Relaxed point defects in BaLa3MgAlO8 (Amm2)

Each is one defect in a periodic cell, named by the atoms that it adds and removes. Nearby atoms may have rearranged, and its site needn't be the most stable one. Unless it was free, the lattice is the bulk crystal's, which may come from another functional.

One O vacancy (Al6Ba6La18Mg6O47, charge +2), loosely relaxed in r2SCAN:
83
Lattice="-10.8633 0 0 -5.4316 8.2118 -6.4107 -5.4316 -8.2118 -6.4107" pbc="T T T"
Mg -13.561 -0.006 -11.06
O -14.922 -1.503 -10.981
O -9.534 -1.431 -10.989
Mg -19.003 -0.009 -11.047
O -12.193 1.427 -10.95
O -9.516 1.438 -11.019
O -14.933 1.464 -10.993
O -17.608 -1.444 -10.877
O -12.167 -1.409 -10.876
O -17.634 1.437 -10.909
La -16.251 -0.001 -9.295
La -10.843 0.024 -9.3
La -13.582 -2.719 -9.187
La -8.182 -2.71 -9.219
La -13.583 2.701 -9.229
La -8.2 2.694 -9.205
O -16.198 -2.757 -8.993
O -10.793 -2.757 -8.988
O -10.802 2.694 -9.031
O -16.245 2.789 -9.023
O -8.295 -0.054 -8.787
O -13.657 0.005 -8.753
O -8.324 5.242 -8.69
O -16.397 0.002 -6.918
O -10.959 -5.448 -6.76
O -8.104 -2.804 -6.823
O -13.533 -2.718 -6.807
O -13.582 2.604 -6.848
O -16.45 5.49 -6.846
O -11.028 5.463 -6.815
O -16.431 -5.435 -6.72
O -8.218 2.406 -6.701
O -11.033 0.032 -6.533
La -7.981 -0.037 -6.451
Ba -10.888 2.75 -6.463
Ba -16.253 -2.699 -6.416
Ba -10.848 -2.687 -6.424
La -13.618 0.071 -6.4
Ba -16.306 2.738 -6.437
La -8.105 5.542 -6.359
La -13.515 -5.416 -6.338
La -8.132 -5.366 -6.317
La -13.535 5.521 -6.348
Al -10.869 -5.471 -4.55
Al -5.434 -5.478 -4.583
O -4.08 -4.196 -4.584
O -9.526 -4.138 -4.565
Mg -13.568 -2.736 -4.563
Mg -8.138 -2.684 -4.579
O -9.407 -1.029 -4.64
Al -10.97 -0.07 -4.559
O -4.137 1.325 -4.563
Mg -13.588 2.747 -4.645
Mg -8.054 2.809 -4.588
O -9.55 4.075 -4.552
O -4.085 4.202 -4.573
O -12.212 -4.189 -4.524
O -6.775 -4.168 -4.462
O -4.042 -1.246 -4.504
O -12.181 1.317 -4.485
O -6.86 1.251 -4.474
O -12.222 4.183 -4.482
O -6.756 4.219 -4.513
Al -10.859 5.442 -4.485
Al -5.421 5.491 -4.488
O -6.692 -1.322 -4.441
Al -5.429 0.01 -4.394
O -12.151 -1.36 -4.192
La -10.834 -2.901 -2.786
La -5.38 -2.816 -2.818
La -2.795 0.073 -2.786
O -10.44 0.475 -2.809
La -5.4 2.779 -2.787
La -8.088 -0.051 -2.707
La -10.931 2.833 -2.718
O -5.341 0.095 -2.545
O -8.212 2.734 -2.36
O -8.305 -2.702 -2.339
O -2.805 2.701 -2.295
O -8.103 -0.155 -0.378
O -2.676 -0.213 -0.446
Ba -10.842 0.017 -0.111
Ba -5.408 -0.003 -0.007

One Ba vacancy (Al6Ba5La18Mg6O48, charge -2), loosely relaxed in r2SCAN:
83
Lattice="-10.8633 0 0 -5.4316 8.2118 -6.4107 -5.4316 -8.2118 -6.4107" pbc="T T T"
Mg -19.054 -0.009 -11.149
Mg -13.523 -0.013 -11.128
O -14.932 -1.477 -11.02
O -9.488 -1.486 -10.974
O -14.951 1.443 -10.976
O -9.5 1.464 -10.958
O -17.627 -1.454 -10.912
O -12.212 -1.477 -10.857
O -17.621 1.439 -10.887
O -12.208 1.459 -10.845
La -10.818 -0.005 -9.412
La -16.269 -0.004 -9.272
La -13.588 -2.718 -9.215
La -8.176 -2.712 -9.222
La -13.592 2.721 -9.22
La -8.17 2.716 -9.226
O -10.75 -2.819 -9.024
O -16.197 -2.709 -8.993
O -16.195 2.777 -8.993
O -10.755 2.824 -9.025
O -13.778 0.006 -8.738
O -8.276 0.022 -8.749
O -11.091 -0.012 -6.964
O -11.051 -5.475 -6.858
O -16.542 -0.007 -6.928
O -11.062 5.444 -6.862
O -13.538 -2.578 -6.836
O -8.117 -2.535 -6.83
O -13.538 2.781 -6.834
O -8.115 2.797 -6.83
O -16.415 -5.393 -6.695
O -16.431 5.362 -6.687
Ba -10.849 -2.74 -6.452
Ba -10.847 2.711 -6.452
Ba -16.281 -2.691 -6.429
La -13.477 -0.036 -6.38
La -8.092 -0.042 -6.372
Ba -16.28 2.657 -6.431
La -13.592 -5.585 -6.349
La -8.028 -5.611 -6.339
La -13.574 5.448 -6.338
La -8.036 5.445 -6.328
Al -5.417 -5.48 -4.594
O -9.497 -4.2 -4.601
O -4.057 -4.171 -4.59
Mg -13.553 -2.73 -4.636
Mg -8.152 -2.731 -4.617
O -4.078 -1.291 -4.552
O -9.511 1.263 -4.596
Mg -13.552 2.719 -4.616
Mg -8.151 2.714 -4.599
O -9.516 4.168 -4.561
O -4.067 4.154 -4.583
Al -5.417 5.472 -4.605
Al -10.851 -5.458 -4.477
O -12.18 -4.164 -4.472
O -6.763 -4.153 -4.485
O -12.168 -1.303 -4.453
O -9.536 -1.301 -4.542
O -12.174 1.287 -4.487
O -4.07 1.273 -4.547
O -6.761 4.14 -4.467
O -12.179 4.158 -4.456
Al -10.851 5.446 -4.466
O -6.747 -1.303 -4.41
Al -10.845 -0.005 -4.404
Al -5.407 -0.008 -4.352
O -6.744 1.289 -4.407
La -5.384 -2.783 -2.823
La -5.381 2.777 -2.82
La -10.843 -2.714 -2.734
La -8.237 -0.012 -2.728
La -2.676 -0.006 -2.733
La -10.846 2.668 -2.73
O -10.773 0.049 -2.552
O -5.276 -0.011 -2.526
O -8.347 -2.726 -2.297
O -2.759 -2.691 -2.293
O -8.352 2.726 -2.313
O -2.751 2.734 -2.308
O -8.035 0.123 -0.411
O -2.744 0.137 -0.401
Ba -5.417 -0.017 -0.018

One La vacancy (Al6Ba6La17Mg6O48, charge -3), loosely relaxed in r2SCAN:
83
Lattice="-10.8633 0 0 -5.4316 8.2118 -6.4107 -5.4316 -8.2118 -6.4107" pbc="T T T"
Ba -10.853 0.006 -12.738
O -9.463 -1.556 -11.047
O -17.631 -1.448 -10.953
O -14.943 -1.426 -10.951
O -14.934 1.451 -11.025
O -12.236 1.55 -10.966
O -9.47 1.529 -10.976
O -12.232 -1.529 -10.919
O -17.625 1.424 -10.883
Mg -19.085 -0.013 -10.836
Mg -13.497 0.012 -10.846
La -13.574 -2.741 -9.231
La -8.172 -2.723 -9.209
La -16.304 0 -9.212
La -13.59 2.717 -9.224
La -8.18 2.76 -9.218
O -10.777 -3.039 -8.984
O -16.219 -2.759 -9.034
O -16.202 2.744 -9.032
O -10.746 3.043 -8.982
O -7.887 -0.135 -8.72
O -13.9 0.123 -8.72
O -16.496 -5.481 -6.981
O -16.479 5.48 -6.972
O -13.527 -2.522 -6.854
O -8.122 2.522 -6.854
O -8.12 -2.775 -6.835
O -13.527 2.761 -6.835
O -11.008 -5.48 -6.732
O -16.435 0 -6.677
O -10.991 5.484 -6.742
Ba -16.27 -2.747 -6.457
Ba -10.852 -2.676 -6.468
Ba -16.281 2.746 -6.458
Ba -10.843 2.679 -6.471
La -13.484 -0.025 -6.386
O -11.081 0.005 -6.402
La -8.088 0.019 -6.379
La -13.535 -5.569 -6.333
La -8.078 -5.449 -6.337
La -13.528 5.443 -6.326
La -8.076 5.558 -6.344
O -4.075 -4.183 -4.691
O -9.505 -4.174 -4.583
Mg -13.581 -2.74 -4.62
Mg -8.13 -2.731 -4.629
Al -5.421 -0.001 -4.557
O -4.076 1.282 -4.595
Mg -13.582 2.728 -4.602
Mg -8.13 2.738 -4.644
O -9.498 4.194 -4.633
O -6.75 4.153 -4.57
O -4.086 4.156 -4.629
Al -10.85 5.477 -4.55
Al -10.851 -5.476 -4.549
O -12.196 -4.176 -4.521
O -6.74 -4.135 -4.521
O -9.495 -1.299 -4.549
O -6.764 -1.295 -4.504
O -4.086 -1.304 -4.544
Al -10.863 -0.001 -4.517
O -9.5 1.311 -4.501
O -6.758 1.308 -4.468
O -12.193 4.162 -4.489
Al -5.414 -5.478 -4.378
O -12.204 1.325 -4.354
Al -5.418 5.476 -4.385
O -12.209 -1.331 -4.339
La -10.819 -2.716 -2.857
La -10.819 2.726 -2.859
La -5.415 -2.73 -2.809
La -8.18 -0.005 -2.811
La -2.746 0.007 -2.811
La -5.409 2.724 -2.81
O -10.722 -0.02 -2.553
O -5.355 0.001 -2.594
O -2.891 -2.861 -2.329
O -8.208 -2.706 -2.313
O -2.91 2.732 -2.316
O -8.215 2.859 -2.326
O -2.668 -0.147 -0.46
O -8.137 0.155 -0.455
Ba -5.418 0.002 -0.018

One La vacancy (Al6Ba6La17Mg6O48, charge -2, atomic moments summing to 0.9 μB), relaxed in r2SCAN:
83
Lattice="-10.8633 0 0 -5.4316 8.2118 -6.4107 -5.4316 -8.2118 -6.4107" pbc="T T T"
Ba -10.853 -0.001 -12.756
O -17.636 -1.452 -10.959
O -9.481 -1.543 -11.023
O -14.937 -1.428 -10.951
O -14.927 1.456 -11.034
O -9.485 1.519 -10.955
O -12.224 -1.519 -10.897
O -17.631 1.426 -10.885
O -12.222 1.54 -10.941
Mg -19.071 -0.015 -10.829
Mg -13.505 0.013 -10.833
La -13.586 -2.754 -9.215
La -8.161 -2.726 -9.189
La -16.304 0 -9.199
La -13.609 2.715 -9.204
La -8.17 2.772 -9.196
O -10.771 -3.052 -8.976
O -16.216 -2.749 -9.033
O -16.204 2.732 -9.029
O -10.73 3.064 -8.973
O -7.882 -0.143 -8.714
O -13.905 0.129 -8.712
O -16.525 -5.495 -6.994
O -16.499 5.488 -6.981
O -13.527 -2.524 -6.851
O -8.117 2.529 -6.85
O -8.118 -2.81 -6.833
O -13.526 2.809 -6.834
O -11.012 -5.482 -6.735
O -16.438 -0.002 -6.671
O -10.998 5.483 -6.744
Ba -16.273 -2.757 -6.464
Ba -10.847 -2.678 -6.468
Ba -10.841 2.677 -6.472
Ba -16.277 2.753 -6.46
La -13.515 -5.577 -6.354
La -8.08 -5.447 -6.36
La -13.479 -0.026 -6.388
O -11.071 0.004 -6.401
La -8.092 0.021 -6.377
La -8.08 5.57 -6.364
La -13.516 5.444 -6.342
O -4.071 -4.213 -4.716
O -9.505 -4.178 -4.575
Mg -13.58 -2.746 -4.626
Mg -8.129 -2.738 -4.632
O -9.491 -1.3 -4.554
O -4.086 -1.307 -4.556
Al -5.425 -0.002 -4.569
O -4.075 1.283 -4.607
Mg -13.581 2.734 -4.605
Mg -8.129 2.744 -4.648
O -9.499 4.196 -4.634
O -6.752 4.171 -4.579
O -4.082 4.184 -4.644
Al -10.852 -5.476 -4.543
O -12.195 -4.178 -4.52
O -6.739 -4.153 -4.519
O -6.765 -1.299 -4.514
Al -10.861 -0.001 -4.517
O -9.495 1.311 -4.504
O -6.758 1.311 -4.474
O -12.193 4.164 -4.484
Al -10.85 5.476 -4.545
Al -5.417 -5.474 -4.357
O -12.206 1.324 -4.364
Al -5.425 5.476 -4.366
O -12.211 -1.332 -4.35
La -10.823 -2.705 -2.86
La -10.823 2.719 -2.867
La -5.417 -2.714 -2.788
La -8.177 -0.01 -2.814
La -2.747 0.004 -2.815
La -5.419 2.721 -2.796
O -10.72 -0.023 -2.561
O -5.353 0.004 -2.599
O -2.899 -2.872 -2.339
O -8.19 -2.711 -2.32
O -2.929 2.734 -2.331
O -8.206 2.865 -2.329
O -2.667 -0.149 -0.463
O -8.137 0.167 -0.454
Ba -5.414 -0.002 -0.013

One Mg vacancy (Al6Ba6La18Mg5O48, charge -2), loosely relaxed in r2SCAN:
83
Lattice="-10.8633 0 0 -5.4316 8.2118 -6.4107 -5.4316 -8.2118 -6.4107" pbc="T T T"
Ba -21.701 0.003 -12.798
Ba -16.316 0.003 -12.798
O -17.587 -1.509 -10.909
O -14.954 -1.457 -10.894
O -12.208 -1.458 -10.893
O -9.573 -1.509 -10.919
Mg -13.581 0.005 -10.916
O -17.59 1.515 -10.908
O -14.951 1.468 -10.906
O -12.211 1.469 -10.906
O -9.573 1.513 -10.907
La -16.491 0.003 -9.318
La -10.671 -0.001 -9.32
La -13.583 -2.715 -9.186
La -8.152 -2.715 -9.242
La -13.582 2.713 -9.186
La -8.151 2.724 -9.245
O -16.288 -2.859 -8.993
O -10.863 -2.852 -8.994
O -16.292 2.858 -8.991
O -10.866 2.861 -8.993
O -13.574 0.012 -8.771
O -8.141 -0.032 -8.599
O -16.333 0.004 -6.859
O -10.817 0.005 -6.871
O -16.373 -5.485 -6.811
O -10.787 -5.486 -6.816
O -8.149 -2.752 -6.843
O -13.578 -2.505 -6.847
O -13.578 2.513 -6.844
O -8.148 2.672 -6.848
O -16.389 5.492 -6.812
O -10.799 5.495 -6.815
Ba -16.288 -2.723 -6.45
Ba -10.872 -2.723 -6.451
Ba -16.288 2.732 -6.45
La -13.583 0.002 -6.43
Ba -10.87 2.733 -6.45
La -8.154 -5.468 -6.347
La -8.155 0.016 -6.335
La -8.151 5.52 -6.348
La -13.586 -5.738 -6.248
La -13.579 5.747 -6.247
Mg -13.58 -2.72 -4.669
Mg -13.579 2.724 -4.668
O -12.204 -4.152 -4.572
O -4.092 -4.153 -4.578
Mg -8.149 -2.727 -4.626
Mg -8.149 2.735 -4.625
O -12.205 4.157 -4.568
O -9.509 4.166 -4.55
O -4.092 4.156 -4.574
Al -10.842 -5.424 -4.479
Al -5.456 -5.424 -4.483
O -9.513 -4.154 -4.535
O -6.785 -4.153 -4.53
O -12.195 -1.287 -4.494
O -9.535 -1.294 -4.526
O -6.763 -1.295 -4.522
O -4.102 -1.287 -4.496
Al -5.43 0.003 -4.457
O -12.195 1.289 -4.497
O -9.538 1.305 -4.512
O -6.761 1.305 -4.514
O -4.102 1.291 -4.498
O -6.787 4.163 -4.538
Al -10.841 5.43 -4.482
Al -5.455 5.429 -4.483
Al -10.867 0.003 -4.45
La -10.864 -2.734 -2.801
La -5.421 -2.733 -2.802
La -8.148 0.001 -2.841
La -2.72 -0.001 -2.803
La -10.867 2.745 -2.8
La -5.422 2.743 -2.803
O -10.859 0 -2.555
O -5.438 0.004 -2.558
O -2.725 -2.758 -2.316
O -8.161 -2.702 -2.272
O -8.156 2.723 -2.272
O -2.717 2.731 -2.314
O -8.143 0.009 -0.577
O -2.714 -0.037 -0.401

One Mg vacancy (Al6Ba6La18Mg5O48, charge -1, atomic moments summing to 0.9 μB), relaxed in r2SCAN:
83
Lattice="-10.8633 0 0 -5.4316 8.2118 -6.4107 -5.4316 -8.2118 -6.4107" pbc="T T T"
Ba -21.701 0.004 -12.798
Ba -16.321 0.006 -12.796
O -17.597 -1.513 -10.913
O -14.958 -1.451 -10.892
O -12.204 -1.452 -10.887
O -9.563 -1.51 -10.924
Mg -13.581 0.008 -10.923
O -17.6 1.518 -10.905
O -14.954 1.468 -10.912
O -12.209 1.468 -10.909
O -9.561 1.513 -10.908
La -16.478 0.001 -9.309
La -10.679 -0.001 -9.315
La -13.582 -2.71 -9.19
La -8.15 -2.71 -9.22
La -13.581 2.708 -9.19
La -8.15 2.725 -9.225
O -16.295 -2.855 -9.001
O -10.842 -2.844 -9.003
O -16.302 2.855 -9.001
O -10.843 2.852 -9.002
O -13.585 0.02 -8.776
O -8.143 -0.067 -8.591
O -13.578 -2.496 -6.85
O -16.328 0.006 -6.857
O -10.823 0.007 -6.864
O -16.368 -5.488 -6.79
O -10.798 -5.487 -6.801
O -8.147 -2.793 -6.832
O -13.578 2.513 -6.849
O -8.148 2.636 -6.842
O -16.382 5.496 -6.791
O -10.808 5.499 -6.799
Ba -16.29 -2.721 -6.452
Ba -10.871 -2.719 -6.451
Ba -16.291 2.733 -6.453
Ba -10.87 2.733 -6.451
La -13.584 0.006 -6.438
La -13.581 -5.739 -6.264
La -8.154 -5.443 -6.348
La -8.153 0.027 -6.33
La -8.151 5.53 -6.347
La -13.577 5.752 -6.266
Mg -13.58 -2.72 -4.675
Mg -13.579 2.726 -4.674
O -12.203 -4.157 -4.586
O -4.09 -4.16 -4.596
Mg -8.149 -2.723 -4.621
Mg -8.149 2.734 -4.625
O -12.203 4.163 -4.578
O -9.508 4.166 -4.552
O -4.09 4.165 -4.589
Al -10.834 -5.424 -4.491
Al -5.462 -5.426 -4.498
O -9.516 -4.149 -4.527
O -6.78 -4.147 -4.517
O -12.197 -1.287 -4.487
O -9.538 -1.29 -4.527
O -6.76 -1.292 -4.522
O -4.101 -1.288 -4.497
Al -5.43 0.004 -4.454
O -12.197 1.291 -4.497
O -9.543 1.308 -4.505
O -6.756 1.307 -4.506
O -4.101 1.294 -4.504
O -6.785 4.162 -4.533
Al -10.833 5.433 -4.494
Al -5.462 5.433 -4.5
Al -10.866 0.005 -4.444
La -10.856 -2.734 -2.792
La -5.428 -2.735 -2.8
La -8.148 0.002 -2.841
La -2.72 0.003 -2.787
La -10.86 2.748 -2.793
La -5.429 2.746 -2.801
O -10.867 0.001 -2.552
O -5.423 0.003 -2.556
O -2.734 -2.776 -2.317
O -8.171 -2.695 -2.278
O -8.165 2.73 -2.277
O -2.725 2.721 -2.316
O -8.144 0.013 -0.579
O -2.716 -0.076 -0.402

One Al vacancy (Al5Ba6La18Mg6O48, charge -3), loosely relaxed in r2SCAN:
83
Lattice="-10.8633 0 0 -5.4316 8.2118 -6.4107 -5.4316 -8.2118 -6.4107" pbc="T T T"
Ba -10.859 -0.007 -12.778
O -14.939 -1.452 -10.994
O -17.642 -1.448 -10.977
Mg -18.991 -0.001 -11.026
Mg -13.594 -0.001 -11.028
O -17.64 1.444 -10.971
O -14.941 1.448 -10.987
O -12.212 -1.444 -10.898
O -9.508 -1.447 -10.917
O -12.212 1.442 -10.897
O -9.511 1.443 -10.913
La -10.856 -0.002 -9.287
La -13.584 -2.74 -9.196
La -8.151 -2.743 -9.197
La -13.583 2.738 -9.199
La -8.152 2.737 -9.198
La -16.287 -0.001 -9.113
O -10.848 -2.73 -8.975
O -16.28 -2.516 -8.969
O -16.278 2.516 -8.966
O -10.85 2.723 -8.973
O -13.617 0.006 -8.697
O -8.122 0.001 -8.696
O -10.862 -0.004 -7.06
O -16.339 -5.519 -6.807
O -10.898 -5.454 -6.822
O -13.563 -2.93 -6.832
O -8.158 -2.934 -6.834
O -13.561 2.95 -6.832
O -8.157 2.955 -6.832
O -10.901 5.442 -6.82
O -16.341 5.509 -6.819
O -16.275 -0.002 -6.714
Ba -16.293 -2.78 -6.462
Ba -16.292 2.772 -6.461
La -13.544 -5.488 -6.378
La -8.149 -5.481 -6.379
Ba -10.865 -2.717 -6.394
Ba -10.862 2.704 -6.392
La -13.543 5.47 -6.374
La -8.149 5.472 -6.379
La -13.356 -0.009 -6.206
La -8.388 -0.003 -6.204
Al -5.432 -0.002 -4.68
Mg -13.633 -2.802 -4.596
Mg -8.095 -2.8 -4.602
O -6.759 -1.307 -4.592
O -4.105 -1.309 -4.586
O -6.758 1.305 -4.591
O -4.104 1.305 -4.585
Mg -13.633 2.798 -4.591
Mg -8.094 2.797 -4.597
Al -5.43 -5.483 -4.474
O -6.759 -4.208 -4.505
O -4.102 -4.214 -4.526
O -12.334 -1.386 -4.513
O -9.395 -1.385 -4.524
O -12.335 1.382 -4.511
O -9.394 1.384 -4.522
O -6.758 4.208 -4.51
O -4.103 4.21 -4.53
Al -5.43 5.481 -4.472
Al -10.86 -5.494 -4.418
O -12.196 -4.201 -4.421
O -9.529 -4.199 -4.434
O -12.195 4.197 -4.422
O -9.53 4.196 -4.436
Al -10.86 5.492 -4.423
La -10.861 -2.386 -2.964
La -10.859 2.384 -2.967
La -8.161 0.002 -2.858
La -2.709 -0.005 -2.86
La -5.434 -2.693 -2.813
La -5.434 2.693 -2.814
O -5.433 -0.002 -2.633
O -10.84 0.001 -2.407
O -8.015 -2.687 -2.319
O -2.877 -2.701 -2.319
O -8.014 2.708 -2.325
O -2.873 2.711 -2.324
O -8.143 0.032 -0.43
O -2.704 0.033 -0.435
Ba -5.425 -0.005 -0.036

One Al vacancy (Al5Ba6La18Mg6O48, charge -2, atomic moments summing to 0.9 μB), loosely relaxed in r2SCAN:
83
Lattice="-10.8633 0 0 -5.4316 8.2118 -6.4107 -5.4316 -8.2118 -6.4107" pbc="T T T"
Ba -10.857 -0.005 -12.765
O -17.637 -1.454 -10.974
O -14.939 -1.459 -11
Mg -18.986 0 -11.031
Mg -13.595 -0.001 -11.032
O -17.635 1.451 -10.967
O -14.941 1.456 -10.994
O -9.503 -1.453 -10.923
O -12.213 -1.448 -10.894
O -12.213 1.446 -10.893
O -9.505 1.448 -10.918
La -10.851 -0.002 -9.287
La -13.588 -2.732 -9.197
La -8.151 -2.738 -9.197
La -13.586 2.731 -9.199
La -8.152 2.732 -9.199
La -16.285 -0.001 -9.122
O -10.839 -2.739 -8.971
O -16.27 -2.526 -8.969
O -16.269 2.527 -8.965
O -10.84 2.734 -8.969
O -13.636 0.006 -8.7
O -8.12 0 -8.701
O -10.869 -0.005 -7.064
O -16.362 -5.509 -6.832
O -10.919 -5.446 -6.84
O -13.557 -2.903 -6.824
O -8.157 -2.91 -6.826
O -13.556 2.928 -6.825
O -8.157 2.93 -6.825
O -10.922 5.439 -6.836
O -16.369 5.503 -6.838
O -16.292 -0.002 -6.71
Ba -16.292 -2.781 -6.463
Ba -16.291 2.775 -6.461
La -13.537 -5.497 -6.371
La -8.138 -5.492 -6.375
Ba -10.862 -2.709 -6.393
Ba -10.861 2.699 -6.391
La -13.533 5.475 -6.367
La -8.139 5.476 -6.371
La -13.378 -0.009 -6.247
La -8.356 -0.004 -6.247
Al -5.432 -0.002 -4.675
Mg -13.631 -2.806 -4.603
Mg -8.096 -2.804 -4.608
O -6.761 -1.311 -4.591
O -4.1 -1.311 -4.596
O -6.761 1.307 -4.589
O -4.1 1.306 -4.595
Mg -13.631 2.801 -4.598
Mg -8.095 2.8 -4.599
Al -5.429 -5.484 -4.462
O -6.757 -4.207 -4.497
O -4.102 -4.213 -4.529
O -12.33 -1.364 -4.511
O -9.397 -1.362 -4.533
O -12.333 1.358 -4.513
O -9.395 1.358 -4.531
O -6.756 4.205 -4.5
O -4.103 4.209 -4.532
Al -5.428 5.482 -4.46
Al -10.859 -5.486 -4.412
O -12.193 -4.19 -4.416
O -9.529 -4.19 -4.44
O -12.192 4.186 -4.417
O -9.53 4.187 -4.441
Al -10.858 5.484 -4.417
La -10.858 -2.42 -2.918
La -10.86 2.414 -2.925
La -5.433 -2.695 -2.806
La -8.172 0.001 -2.836
La -2.708 -0.002 -2.842
La -5.433 2.695 -2.808
O -5.424 -0.003 -2.643
O -10.824 -0.001 -2.396
O -8.058 -2.672 -2.327
O -2.856 -2.685 -2.326
O -8.057 2.693 -2.332
O -2.854 2.697 -2.332
O -8.138 0.033 -0.422
O -2.701 0.031 -0.428
Ba -5.424 -0.003 -0.042

One interstitial O atom (Al6Ba6La18Mg6O49, charge -2), loosely relaxed in r2SCAN:
85
Lattice="-10.8633 0 0 -5.4316 8.2118 -6.4107 -5.4316 -8.2118 -6.4107" pbc="T T T"
O -9.493 1.484 -11.173
O -9.506 -1.449 -10.951
Mg -19.02 0 -10.975
Mg -13.564 -0.044 -11.031
O -14.912 1.436 -11.02
O -12.181 1.394 -10.951
O -14.944 -1.468 -10.927
O -12.169 -1.493 -10.937
O -17.607 1.386 -10.911
O -17.589 -1.486 -10.842
La -13.56 -2.828 -9.225
La -10.889 0.033 -9.227
La -13.554 2.706 -9.233
La -8.219 2.727 -9.223
La -8.086 -2.802 -9.134
La -16.228 -0.065 -9.143
O -10.83 2.675 -9.055
O -16.007 -3.065 -9.041
O -10.765 -2.759 -8.971
O -16.217 2.575 -8.957
O -13.582 -0.043 -8.753
O -8.685 0.444 -8.818
O -6.936 -1.18 -7.978
O -11.001 -5.531 -6.931
O -16.424 5.456 -6.938
O -11.03 5.469 -6.887
O -16.419 -5.497 -6.806
O -8.246 -3.229 -6.764
O -13.538 -2.92 -6.835
O -13.521 2.606 -6.844
O -8.064 2.655 -6.835
O -10.887 -0.032 -6.701
O -15.933 0.101 -6.584
Ba -16.292 -2.744 -6.496
La -8.147 0.053 -6.479
Ba -10.83 2.732 -6.471
La -13.517 -5.458 -6.367
La -8.119 -5.504 -6.381
Ba -10.855 -2.806 -6.435
Ba -16.232 2.761 -6.436
La -13.492 5.534 -6.356
La -8.056 5.489 -6.391
Ba -10.849 8.178 -6.435
La -13.553 0.045 -6.345
Mg -8.141 -2.798 -4.682
Mg -8.109 2.707 -4.677
O -9.43 4.185 -4.747
Al -5.421 -5.493 -4.591
O -4.102 -4.178 -4.566
Mg -13.564 -2.778 -4.627
O -9.471 -1.316 -4.622
O -6.745 -1.329 -4.618
Al -10.827 -0.029 -4.596
Al -5.375 -0.015 -4.612
O -6.734 1.272 -4.559
Mg -13.532 2.726 -4.59
O -4.042 4.187 -4.605
O -12.175 -4.232 -4.483
O -9.552 -4.219 -4.453
O -6.758 -4.207 -4.501
O -12.176 -1.345 -4.521
O -4.041 -1.322 -4.519
O -12.169 1.264 -4.523
O -9.509 1.294 -4.538
O -12.135 4.134 -4.524
O -6.7 4.137 -4.469
Al -10.799 5.414 -4.472
Al -10.85 -5.544 -4.388
O -4.046 1.305 -4.428
Al -5.374 5.46 -4.407
La -10.81 -2.714 -2.862
La -5.414 -2.722 -2.878
La -8.11 -0.062 -2.875
La -5.387 2.666 -2.858
La -2.697 -0.053 -2.826
La -10.801 2.675 -2.83
O -10.788 -0.081 -2.635
O -5.447 -0.066 -2.626
O -8.196 -2.757 -2.356
O -8.227 2.692 -2.36
O -2.696 2.66 -2.362
O -2.808 -2.771 -2.345
O -8.092 -0.196 -0.456
O -2.689 -0.189 -0.437
Ba -10.824 -0.046 -0.057

One interstitial O atom (Al6Ba6La18Mg6O49, charge -1, atomic moments summing to 0.9 μB), relaxed in r2SCAN:
85
Lattice="-10.8633 0 0 -5.4316 8.2118 -6.4107 -5.4316 -8.2118 -6.4107" pbc="T T T"
Mg -13.552 -0.043 -11.056
O -9.483 1.452 -11.093
O -9.497 -1.474 -10.978
Mg -18.994 -0.023 -11.019
O -14.907 1.43 -11.011
O -12.175 1.398 -10.95
O -17.588 -1.485 -10.856
O -14.939 -1.463 -10.921
O -12.166 -1.485 -10.928
O -17.599 1.396 -10.938
La -13.563 -2.811 -9.215
La -8.124 -2.833 -9.171
La -16.191 -0.017 -9.195
La -10.885 0.007 -9.249
La -13.547 2.706 -9.237
La -8.184 2.729 -9.232
O -16.067 -2.995 -9.017
O -10.761 -2.75 -8.987
O -16.226 2.582 -8.981
O -10.786 2.644 -9.042
O -8.506 0.274 -8.856
O -13.553 -0.036 -8.761
O -7.063 -1.054 -8.024
O -10.975 -5.519 -6.914
O -16.42 5.446 -6.915
O -11.013 5.467 -6.9
O -16.38 -5.5 -6.792
O -8.203 -3.21 -6.784
O -13.545 -2.898 -6.834
O -13.535 2.63 -6.849
O -8.102 2.619 -6.836
O -10.836 -0.017 -6.748
O -15.931 0.056 -6.622
Ba -16.311 -2.736 -6.488
Ba -10.842 2.741 -6.466
La -13.516 -5.46 -6.371
La -8.11 -5.489 -6.38
Ba -10.843 -2.791 -6.444
La -13.551 0.037 -6.355
La -8.209 0.1 -6.367
Ba -16.253 2.743 -6.439
La -13.492 5.511 -6.36
La -8.064 5.478 -6.386
Mg -8.139 -2.793 -4.669
O -9.453 4.187 -4.695
Al -5.408 -5.502 -4.57
O -4.088 -4.194 -4.581
Mg -13.561 -2.776 -4.64
O -9.48 -1.305 -4.605
O -6.764 -1.315 -4.628
Al -5.384 -0.022 -4.609
O -6.75 1.271 -4.567
Mg -13.54 2.714 -4.609
Mg -8.12 2.723 -4.632
O -4.053 4.165 -4.588
O -12.176 -4.227 -4.488
O -9.539 -4.216 -4.466
O -6.745 -4.206 -4.47
O -12.182 -1.338 -4.529
O -4.051 -1.331 -4.501
Al -10.842 -0.027 -4.546
O -12.176 1.262 -4.529
O -9.52 1.298 -4.51
O -12.154 4.141 -4.512
O -6.718 4.146 -4.473
Al -10.814 5.429 -4.456
Al -10.843 -5.53 -4.43
O -4.055 1.292 -4.447
Al -5.383 5.45 -4.438
La -10.82 -2.726 -2.855
La -5.407 -2.727 -2.878
La -5.395 2.662 -2.86
La -8.104 -0.067 -2.835
La -2.696 -0.045 -2.824
La -10.819 2.69 -2.82
O -10.811 -0.083 -2.62
O -5.466 -0.057 -2.63
O -8.2 -2.737 -2.353
O -8.214 2.696 -2.356
O -2.705 2.653 -2.361
O -2.79 -2.816 -2.343
O -8.098 -0.173 -0.443
O -2.689 -0.203 -0.437
Ba -10.825 -0.042 -0.056
Ba -5.412 -0.035 -0.036
